Relaxed structures from a DFT study of Cl on O's site in amorphous Ga-Zn oxide (Ga:Zn = 1:5)

They can include metastable forms and reference structures, such as a clean host or a free molecule. Learned potentials proposed many of the starting structures, and made any amorphous part.

A periodic cell (Ga12O78Zn60), relaxed in r2SCAN:
150
Lattice="12.4306 0 0 0 12.4306 0 0 0 12.4306" pbc="T T T"
O 6.308 6.382 0.107
O 4.755 3.154 0.216
Zn 4.997 5.092 0.699
Ga 7.618 7.494 0.741
Zn 5.85 1.643 0.799
O 9.168 6.53 0.816
Zn 0.373 1.527 0.898
Zn 3.153 2.348 0.918
O 5.53 10.378 0.894
Ga 3.929 11.278 1.014
Zn 10.067 2.944 1.092
Zn 0.513 7.146 1.098
O 0.88 9.075 1.153
Zn 10.137 11.977 1.309
O 4.211 0.667 1.422
O 9.987 9.953 1.563
O 11.964 0.018 1.778
O 1.615 2.681 1.995
O 3.854 7.886 1.98
O 11.213 4.204 2.222
Zn 10.34 6.014 2.247
Zn 11.703 9.419 2.206
O 7.312 8.444 2.3
O 8.449 12.023 2.303
Zn 0.73 4.355 2.409
Zn 5.361 9.07 2.373
O 4.629 4.954 2.532
O 1.683 6.026 2.48
Zn 2.332 9.067 2.492
O 11.625 7.41 2.622
O 3.161 10.812 2.608
O 8.995 2.629 2.729
O 6.261 1.872 2.772
Zn 8.394 10.129 2.768
Ga 3.523 6.38 2.932
Ga 7.96 1.134 3.107
Zn 4.763 0.655 3.229
Zn 5.553 3.582 3.497
Ga 12.333 12.364 3.571
O 9.097 6.004 3.783
Zn 2.062 2.34 3.924
Zn 11.175 3.015 3.925
Zn 8.595 4.121 3.912
Zn 7.951 7.54 3.903
O 12.018 10.527 3.925
Zn 0.49 6.936 3.963
O 1.521 0.534 4.199
O 5.316 9.625 4.215
O 11.052 1.093 4.253
O 1.772 8.322 4.302
O 0.64 3.644 4.38
O 3.873 2.996 4.507
Zn 3.831 10.783 4.497
O 4.007 6.528 4.736
O 8.767 9.254 4.665
Zn 10.511 9.77 4.846
O 7.962 0.553 4.915
O 6.907 3.976 4.87
O 4.941 0.099 4.989
O 10.114 3.925 5.346
Zn 10.209 5.889 5.396
Zn 5.204 8.147 5.35
Zn 0.909 9.675 5.409
Zn 3.937 4.702 5.488
Zn 9.78 0.922 5.567
O 12.186 6.169 5.634
O 6.932 7.252 5.557
O 2.479 10.767 5.874
Ga 6.545 0.095 6
Zn 4.46 1.87 5.965
Ga 0.678 4.533 5.972
Zn 2.612 7.242 5.997
Zn 1.695 0.114 6.1
Zn 6.596 5.484 6.122
O 2.307 5.224 6.428
O 11.592 9.477 6.415
Zn 7.718 3.026 6.495
Zn 8.309 8.254 6.567
O 12.382 0.079 6.947
O 2.873 1.468 6.912
O 6.205 1.793 6.878
O 9.801 7.036 6.915
O 9.277 1.957 7.058
Zn 11.762 7.656 7.111
O 4.347 8.252 7.1
Zn 10.53 3.434 7.243
O 4.965 4.799 7.241
O 1.525 8.324 7.183
O 0.129 3.483 7.401
Zn 3.038 9.7 7.394
Zn 11.301 11.068 7.445
O 6.47 11.361 7.364
O 7.875 4.759 7.503
O 9.606 11.44 8.114
Zn 0.072 1.532 8.156
Zn 3.258 4.903 8.195
O 7.566 8.757 8.314
Zn 9.399 5.754 8.369
Zn 7.937 10.647 8.45
Zn 5.605 8.172 8.491
Zn 9.532 0.858 8.638
Ga 3.259 1.464 8.664
Zn 6.365 4.949 8.732
Zn 6.326 1.827 8.849
Zn 0.08 4.947 8.921
O 12.008 6.966 8.935
O 3.543 10.682 8.946
Zn 5.29 11.496 8.93
O 10.555 4.332 8.967
Zn 1.485 7.698 9.002
O 1.969 5.819 9.208
O 4.768 0.859 9.413
O 1.591 1.1 9.414
O 11.123 1.471 9.548
O 3.163 3.224 9.488
O 6.289 6.668 9.561
O 7.999 1.266 9.724
O 6.266 3.49 9.988
Zn 7.907 7.797 10.002
O 9.491 6.656 10.203
O 6.865 11.125 10.254
Ga 1.622 2.656 10.496
O 4.922 8.78 10.537
Ga 3.33 9.736 10.518
Zn 10.927 3.145 10.639
O 0.416 3.947 10.644
Ga 11.295 7.26 10.612
O 1.824 8.732 10.573
Zn 4.522 3.747 10.806
Zn 11.162 0.243 11.111
Zn 7.743 2.805 11.072
Zn 1.8 5.716 11.146
Zn 5.041 6.91 11.104
Zn 1.831 12.294 11.06
Ga 7.885 12.42 11.116
O 11.116 8.931 11.221
O 0.167 11.477 11.22
O 3.726 5.503 11.535
Zn 6.218 9.865 11.631
Zn 9.128 5.505 11.686
Zn 0.452 9.667 11.719
O 9.49 11.72 11.732
O 9.281 3.676 11.777
O 0.109 6.445 11.799
O 7.869 8.737 11.758
O 3.176 11.099 11.779
O 1.931 1.635 11.988
Zn 9.612 9.71 12.064
O 7.39 1.293 12.299
O 11.192 1.909 12.321
